Relaxed structures from a DFT study of these cases:
- the F-H pair (F off-centre on a vacant Al site and interstitial H) in Al (Fm-3m); 108-site supercell
- F off-centre on a vacant Al site in Al (Fm-3m); 108-site supercell
- interstitial H in Al (Fm-3m); 108-site supercell

They can include metastable forms, forms that only their symmetry keeps from distorting, and reference structures, such as a clean host or a free molecule. Many lattices were held, and may come from another functional. Learned potentials proposed many of the starting structures, and made any amorphous part.

A supercell with F in place of Al and interstitial H (107 Al, 1 F and 1 H atoms), relaxed in r2SCAN:
109
Lattice="0 0 11.9621 11.9621 0 0 0 11.9621 0" pbc="T T T"
Al 0.009 0.003 0.006
Al 1.998 1.997 -0.001
Al 9.967 2.017 0.005
Al 3.997 3.975 0.003
Al 2.002 5.967 0.004
Al 9.966 5.987 0.004
Al 0.023 7.95 0.018
Al 7.97 7.969 0.004
Al 1.995 9.97 0.002
Al 10.05 9.893 0.136
H 7.062 11.001 0.913
Al 2.002 0 1.997
Al 5.978 0.039 1.996
Al 9.982 0 2.025
Al 0.015 2 1.999
Al 3.979 2.008 1.999
Al 7.99 1.967 1.961
Al 2 3.99 1.992
Al 5.984 3.99 1.991
Al 9.97 3.998 1.999
Al 0.017 5.965 2.008
Al 3.993 5.978 1.992
Al 7.977 5.983 1.997
Al 10 7.925 2.043
Al 2.014 7.964 2.008
Al 5.988 7.979 1.986
Al 0.047 9.953 2.037
Al 3.998 9.977 1.986
Al 8.034 9.933 2.058
Al 3.982 0.008 3.993
Al 1.993 1.997 3.988
Al 5.976 2.008 3.996
Al 9.968 1.999 3.999
Al 0.005 3.993 3.99
Al 3.981 3.995 3.993
Al 7.972 3.975 3.978
Al 2 5.973 3.993
Al 5.983 5.978 3.981
Al 9.976 5.965 4.007
Al 0.019 7.957 4.013
Al 3.994 7.981 3.981
Al 7.983 7.957 4.01
Al 2.008 9.963 4.001
Al 5.988 9.977 3.977
Al 9.99 9.959 4.029
Al 0.001 11.96 3.996
Al 7.977 11.96 3.991
Al 2.002 0.003 5.973
Al 5.978 0 5.972
Al 9.967 0.003 5.985
Al 0.013 2.007 5.969
Al 3.986 1.997 5.981
Al 7.975 1.997 5.977
Al 1.998 3.993 5.977
Al 5.982 3.99 5.975
Al 9.97 4.004 5.975
Al 0 5.982 5.989
Al 3.982 5.973 5.974
Al 7.971 5.967 5.973
Al 1.989 7.976 5.986
Al 5.967 7.964 5.961
Al 9.97 7.975 5.997
Al 0.003 9.97 5.991
Al 3.973 9.963 5.967
Al 7.973 9.97 5.98
Al 9.982 2.036 7.942
Al 5.938 9.953 7.928
Al 0.019 0.017 7.956
Al 7.969 0.003 7.966
Al 2.006 2.007 7.962
Al 5.975 2 7.959
Al 0.017 4.012 7.958
Al 3.985 3.993 7.97
Al 7.976 3.99 7.978
Al 1.986 5.982 7.974
Al 5.967 5.965 7.958
Al 9.964 5.986 7.98
Al 7.957 7.95 7.952
Al 3.962 7.957 7.956
Al 11.951 7.989 7.986
Al 1.984 9.97 7.972
Al 9.945 9.991 7.994
Al 3.978 11.96 7.973
Al 10.036 0.131 9.901
Al 5.932 7.925 9.937
Al 7.839 9.893 9.887
Al 3.946 9.959 9.947
Al 1.989 0.003 9.97
Al 5.95 0 9.955
Al 0.033 2.036 9.955
Al 3.975 1.999 9.969
Al 7.97 2.017 9.97
Al 1.999 4.004 9.967
Al 5.975 3.998 9.967
Al 9.97 4.012 9.967
Al 3.968 5.965 9.961
Al 7.971 5.987 9.971
Al 11.957 5.986 9.973
Al 1.978 7.975 9.967
Al 9.944 7.992 9.993
Al 11.943 9.991 9.992
F 8.871 11.056 11.066
Al 6.014 1.967 11.946
Al 5.917 9.933 11.902
Al 7.976 4.001 11.96
Al 11.959 3.99 11.961
Al 5.978 5.983 11.96
Al 3.964 7.957 11.954
Al 3.984 11.96 11.96

A supercell with F in place of Al and interstitial H (107 Al, 1 F and 1 H atoms), relaxed in r2SCAN:
109
Lattice="0 0 11.9621 11.9621 0 0 0 11.9621 0" pbc="T T T"
Al 0.008 0.006 0.006
Al 2.002 1.996 -0.001
Al 9.984 2.028 0
Al 0.002 3.997 0
Al 2.002 5.973 0.004
Al 5.978 5.973 -0.001
Al 9.966 5.986 0.003
Al 0.017 7.957 0.014
Al 3.978 7.973 0
Al 7.969 7.967 0.006
Al 1.989 9.971 0.003
Al 5.947 9.953 0
Al 10.034 9.903 0.139
H 7.098 0.877 0.877
Al 2.002 -0.001 1.996
Al 9.984 0 2.028
Al 0.023 1.999 1.999
Al 4.013 1.979 1.979
Al 8.046 1.994 1.994
Al 2.006 3.983 1.993
Al 5.995 3.961 1.979
Al 9.986 4.01 2.005
Al 0.018 5.967 2.008
Al 3.992 5.968 1.993
Al 7.976 5.973 1.996
Al 9.984 7.936 2.037
Al 2.008 7.957 2.008
Al 5.976 7.952 1.999
Al 0.038 9.953 2.037
Al 3.965 9.951 2.005
Al 7.974 9.953 2.028
Al 5.981 11.891 1.994
Al 0.002 0 3.997
Al 2.006 1.993 3.983
Al 5.995 1.979 3.961
Al 9.986 2.005 4.01
Al 0.008 3.996 3.996
Al 3.995 3.979 3.979
Al 7.979 3.991 3.991
Al 2.001 5.974 3.994
Al 5.982 5.968 3.983
Al 9.977 5.978 4.007
Al 0.017 7.958 4.007
Al 3.979 7.966 3.996
Al 7.975 7.973 3.997
Al 1.997 9.96 4.007
Al 5.97 9.951 4.01
Al 9.972 9.965 4.018
Al 3.984 11.957 3.991
Al 7.978 11.959 3.991
Al 2.002 0.004 5.973
Al 5.978 -0.001 5.973
Al 9.966 0.003 5.986
Al 0.018 2.008 5.967
Al 3.992 1.993 5.968
Al 7.976 1.996 5.973
Al 2.001 3.994 5.974
Al 5.982 3.983 5.968
Al 9.977 4.007 5.978
Al 0.002 5.989 5.989
Al 3.981 5.974 5.974
Al 7.971 5.973 5.973
Al 1.986 7.973 5.989
Al 5.966 7.957 5.967
Al 9.965 7.978 5.992
Al 3.968 9.96 5.978
Al 7.972 9.971 5.986
Al 11.959 9.972 5.992
Al 9.984 2.037 7.936
Al 5.938 9.953 7.936
Al 0.017 0.014 7.957
Al 3.978 0 7.973
Al 7.969 0.006 7.967
Al 2.008 2.008 7.957
Al 5.976 1.999 7.952
Al 0.017 4.007 7.958
Al 3.979 3.996 7.966
Al 7.975 3.997 7.973
Al 1.986 5.989 7.973
Al 5.966 5.967 7.957
Al 9.965 5.992 7.978
Al 3.968 7.958 7.958
Al 7.961 7.957 7.957
Al 11.954 7.983 7.983
Al 1.982 9.972 7.978
Al 9.943 9.994 8
Al 10.034 0.139 9.903
Al 7.836 9.903 9.903
Al 1.989 0.003 9.971
Al 5.947 0 9.953
Al 0.038 2.037 9.953
Al 3.965 2.005 9.951
Al 7.974 2.028 9.953
Al 1.997 4.007 9.96
Al 5.97 4.01 9.951
Al 9.972 4.018 9.965
Al 3.968 5.978 9.96
Al 7.972 5.986 9.971
Al 11.959 5.992 9.972
Al 5.938 7.936 9.953
Al 1.982 7.978 9.972
Al 9.943 8 9.994
Al 3.956 9.965 9.965
Al 11.936 9.994 9.994
F 8.861 11.076 11.076
Al 5.981 1.994 11.891
Al 3.984 3.991 11.957
Al 7.978 3.991 11.959
Al 3.984 11.959 11.959

A supercell with F in place of Al and interstitial H (107 Al, 1 F and 1 H atoms), relaxed in r2SCAN:
109
Lattice="0 0 11.9621 11.9621 0 0 0 11.9621 0" pbc="T T T"
Al 2.018 2.024 0.009
Al 9.971 2.022 0.001
Al 0 3.995 0
Al 4.005 3.983 0.002
Al 2.002 5.973 0.002
Al 5.975 5.979 0
Al 9.966 5.986 0.003
Al 0.012 7.964 0.005
Al 3.978 7.977 -0.001
Al 7.959 7.961 0.005
Al 0.065 0.09 0.09
Al 9.98 9.861 0.173
Al 2.018 0.009 2.024
Al 9.971 0.001 2.022
Al 0.023 2.027 2.027
Al 4.003 1.997 1.997
Al 7.993 1.956 1.956
Al 2.008 3.995 1.999
Al 5.983 3.983 1.989
Al 9.969 3.998 1.998
Al 0.013 5.969 2.005
Al 3.991 5.975 1.992
Al 7.971 5.974 1.999
Al 2.003 7.97 2
Al 5.974 7.957 2
Al 0.028 9.964 2.024
Al 3.974 9.969 1.996
Al 7.962 9.963 2.035
Al 6.018 11.945 1.957
Al 9.981 7.917 2.054
Al 0 0 3.995
Al 4.005 0.002 3.983
Al 2.008 1.999 3.995
Al 5.983 1.989 3.983
Al 9.969 1.998 3.998
Al 0.002 3.997 3.997
Al 3.989 3.99 3.99
Al 7.975 3.976 3.976
Al 2.003 5.974 3.993
Al 5.979 5.971 3.988
Al 9.971 5.969 4.007
Al 0.015 7.965 4.006
Al 3.984 7.972 3.99
Al 7.971 7.972 4
Al 2 9.966 4.001
Al 5.974 9.968 3.999
Al 9.971 9.965 4.015
Al 7.976 11.96 3.997
Al 2.002 0.002 5.973
Al 5.975 0 5.979
Al 9.966 0.003 5.986
Al 0.013 2.005 5.969
Al 3.991 1.992 5.975
Al 7.971 1.999 5.974
Al 2.003 3.993 5.974
Al 5.979 3.988 5.971
Al 9.971 4.007 5.969
Al -0.001 5.979 5.979
Al 3.986 5.974 5.974
Al 7.973 5.97 5.97
Al 1.996 7.97 5.976
Al 5.966 7.964 5.966
Al 9.967 7.978 5.986
Al 3.975 9.964 5.964
Al 7.973 9.971 5.986
Al 11.959 9.97 5.986
Al 9.981 2.054 7.917
Al 2.011 9.96 7.949
Al 5.939 9.955 7.936
Al 0.012 0.005 7.964
Al 3.978 -0.001 7.977
Al 7.959 0.005 7.961
Al 2.003 2 7.97
Al 5.974 2 7.957
Al 0.015 4.006 7.965
Al 3.984 3.99 7.972
Al 7.971 4 7.972
Al 1.996 5.976 7.97
Al 5.966 5.966 7.964
Al 9.967 5.986 7.978
Al 3.976 7.955 7.955
Al 7.963 7.955 7.955
Al 11.958 7.957 7.957
Al 9.947 9.993 7.994
Al 9.98 0.173 9.861
Al 0.049 9.898 9.898
Al 7.841 9.898 9.898
Al 0.028 2.024 9.964
Al 3.974 1.996 9.969
Al 7.962 2.035 9.963
Al 2 4.001 9.966
Al 5.974 3.999 9.968
Al 9.971 4.015 9.965
Al 3.975 5.964 9.964
Al 7.973 5.986 9.971
Al 11.959 5.986 9.97
Al 2.011 7.949 9.96
Al 5.939 7.936 9.955
Al 9.947 7.994 9.993
Al 3.954 9.965 9.965
Al 1.976 11.957 9.979
Al 5.948 11.96 9.968
H 11.048 10.978 10.978
F 8.867 11.067 11.067
Al 6.018 1.957 11.945
Al 7.976 3.997 11.96
Al 1.976 9.979 11.957
Al 5.948 9.968 11.96
Al 3.974 11.961 11.961

A supercell with F in place of Al and interstitial H (107 Al, 1 F and 1 H atoms), relaxed in r2SCAN:
109
Lattice="0 0 11.9621 11.9621 0 0 0 11.9621 0" pbc="T T T"
Al 0.01 0.002 0.009
Al 9.967 2.061 0.043
Al 0.005 3.999 0.003
Al 4.003 3.973 0.002
Al 7.971 4.01 0.004
Al 2.015 5.962 0.012
Al 9.969 5.986 0.002
Al 0.037 7.924 0.044
Al 3.995 7.975 0.003
Al 2.021 9.962 0.032
Al 10.064 9.885 0.139
Al 0.017 1.997 2.003
Al 3.994 1.988 1.994
Al 7.984 1.96 1.963
Al 2.002 3.982 1.994
Al 5.981 3.985 1.994
Al 9.97 4.007 2.01
Al 0.017 5.96 2.018
Al 3.995 5.972 1.993
Al 7.978 5.98 1.996
Al 9.988 7.934 2.038
Al 2.019 7.955 2.019
Al 5.979 7.963 1.996
Al 0.046 9.951 2.045
Al 3.989 9.967 2.003
Al 7.983 9.974 2.005
Al 6.021 11.947 1.953
Al 1.999 11.96 2
Al 9.97 11.96 2.014
Al 4.003 0.001 3.972
Al 2.005 1.993 3.983
Al 5.981 1.988 3.98
Al 9.969 1.996 3.997
Al 0.006 3.994 3.992
Al 3.986 3.991 3.989
Al 7.972 3.973 3.972
Al 2.002 5.972 3.995
Al 5.981 5.972 3.979
Al 9.971 5.967 4
Al 0.014 7.963 4.013
Al 3.984 7.973 3.991
Al 7.972 7.975 3.979
Al 2.003 9.965 4.009
Al 5.972 9.967 3.986
Al 9.971 9.966 4.013
Al 7.978 11.96 3.992
Al 11.958 11.959 3.998
Al 2.012 0.006 5.963
Al 0.015 2.02 5.954
Al 3.992 1.993 5.97
Al 7.976 1.993 5.977
Al 2.003 3.996 5.972
Al 5.981 3.982 5.973
Al 9.971 4.008 5.967
Al 3.98 5.972 5.972
Al 7.963 5.962 5.959
Al 11.961 5.986 5.987
Al 1.984 7.979 5.991
Al 5.956 7.955 5.956
Al 9.959 7.953 5.963
Al 3.966 9.965 5.972
Al 7.943 9.962 5.954
Al 11.95 9.974 6.002
Al 5.974 11.96 5.976
Al 9.966 11.957 5.992
Al 0.051 0.068 7.924
Al 9.984 2.046 7.919
Al 7.931 7.924 7.937
Al 9.866 9.905 7.909
Al 5.93 9.951 7.929
Al 7.966 0.002 7.965
Al 2.021 2.02 7.96
Al 5.972 1.997 7.958
Al 0.014 4.012 7.961
Al 3.983 3.994 7.969
Al 7.972 3.999 7.969
Al 1.988 5.986 7.976
Al 5.957 5.96 7.958
Al 9.965 5.985 7.976
Al 3.961 7.963 7.96
Al 11.944 7.987 7.992
Al 1.973 9.974 7.987
Al 3.977 11.959 7.979
H 10.825 10.957 9.112
Al 5.937 7.934 9.949
Al 7.835 9.885 9.873
Al 9.964 0.317 9.973
Al 0.055 2.046 9.953
Al 3.978 1.996 9.968
Al 7.932 2.061 9.97
Al 2.008 4.008 9.965
Al 5.965 4.007 9.967
Al 9.972 4.009 9.965
Al 3.975 5.967 9.966
Al 7.973 5.986 9.967
Al 11.96 5.985 9.972
Al 2.012 7.953 9.978
Al 9.952 7.984 9.985
Al 3.962 9.966 9.966
Al 1.983 11.957 9.971
Al 5.961 11.96 9.967
Al 0.066 9.905 10.071
F 8.945 11.042 10.991
Al 1.998 1.993 11.96
Al 6.012 1.96 11.953
Al 5.979 5.98 11.959
Al 7.977 7.975 11.959
Al 5.97 9.974 11.954
Al 3.983 11.96 11.959

A supercell with F in place of Al and interstitial H (107 Al, 1 F and 1 H atoms), relaxed in r2SCAN:
109
Lattice="0 0 11.9621 11.9621 0 0 0 11.9621 0" pbc="T T T"
Al 0.008 0.005 0.003
Al 9.974 2.026 0
Al 4.004 3.971 0
Al 2.006 5.968 0.003
Al 9.968 5.987 0.001
Al 0.036 7.938 0.009
Al 7.97 7.966 0.003
Al 1.988 9.969 0.001
Al 5.948 9.963 0
Al 10.055 9.882 0.09
H 8.988 10.949 1.175
Al 1.997 0.001 1.996
Al 0.038 2.024 2.004
Al 3.995 1.991 1.991
Al 7.993 1.97 1.964
Al 2.005 3.991 1.99
Al 5.984 3.98 1.991
Al 9.971 4.005 1.998
Al 0.01 5.971 2.006
Al 3.984 5.97 1.99
Al 7.974 5.978 1.996
Al 5.951 7.936 2.004
Al 2.003 7.965 2.006
Al 9.971 7.951 2.027
Al 0.024 9.966 2.027
Al 3.969 9.966 1.998
Al 6.005 11.944 1.964
Al 10.041 0.086 2.059
Al 7.889 9.896 2.059
Al 0.027 0.01 4.014
Al 3.998 0.001 3.978
Al 2.012 1.997 3.988
Al 5.984 1.991 3.986
Al 9.98 2.026 4.016
Al 0.008 4.001 3.997
Al 3.985 3.99 3.989
Al 7.974 3.977 3.978
Al 2 5.974 3.994
Al 5.977 5.963 3.988
Al 9.971 5.977 4.001
Al 7.964 7.948 4.014
Al 0.004 7.971 4.001
Al 3.974 7.967 3.997
Al 1.998 9.966 4.001
Al 5.949 9.957 4.016
Al 9.96 9.977 4.004
Al 7.982 11.955 3.991
Al 2.011 0.005 5.973
Al 5.978 -0.001 5.975
Al 9.969 0.008 5.979
Al 0.021 2.018 5.976
Al 3.99 1.991 5.977
Al 7.976 1.997 5.975
Al 2.005 3.993 5.978
Al 5.983 3.985 5.977
Al 9.973 4.013 5.974
Al 3.982 5.97 5.978
Al 7.97 5.964 5.973
Al 11.96 5.987 5.986
Al 1.987 7.977 5.986
Al 5.957 7.953 5.976
Al 9.966 7.979 5.982
Al 3.962 9.964 5.974
Al 7.967 9.968 5.979
Al 11.958 9.971 5.982
Al 0.028 0.015 7.95
Al 9.985 2.042 7.933
Al 7.959 7.946 7.95
Al 5.933 9.952 7.933
Al 7.972 0.003 7.956
Al 2.013 2.006 7.963
Al 5.976 1.999 7.962
Al 0.013 4.012 7.959
Al 3.98 3.994 7.968
Al 7.976 3.992 7.976
Al 1.993 5.982 7.974
Al 5.969 5.962 7.963
Al 9.966 5.989 7.976
Al 3.963 7.962 7.959
Al 11.953 7.984 7.984
Al 1.986 9.971 7.976
Al 9.945 9.992 7.978
Al 3.983 11.961 7.976
Al 10.054 0.143 9.882
Al 7.831 9.883 9.882
Al 1.991 0.003 9.97
Al 0.043 2.038 9.956
Al 3.982 1.997 9.97
Al 7.979 2.022 9.964
Al 2.005 4.003 9.967
Al 5.978 3.993 9.97
Al 9.973 4.017 9.965
Al -0.001 5.983 9.967
Al 3.971 5.969 9.967
Al 7.972 5.983 9.97
Al 5.937 7.932 9.956
Al 1.992 7.975 9.967
Al 9.947 7.987 9.981
Al 3.958 9.964 9.965
Al 11.95 9.99 9.981
Al 5.953 11.958 9.964
F 8.881 11.056 10.99
Al 6.024 1.951 11.949
Al 1.998 1.995 11.96
Al 0.002 3.995 11.96
Al 7.978 3.998 11.96
Al 5.979 5.976 11.96
Al 3.979 7.972 11.96
Al 3.977 11.959 11.96
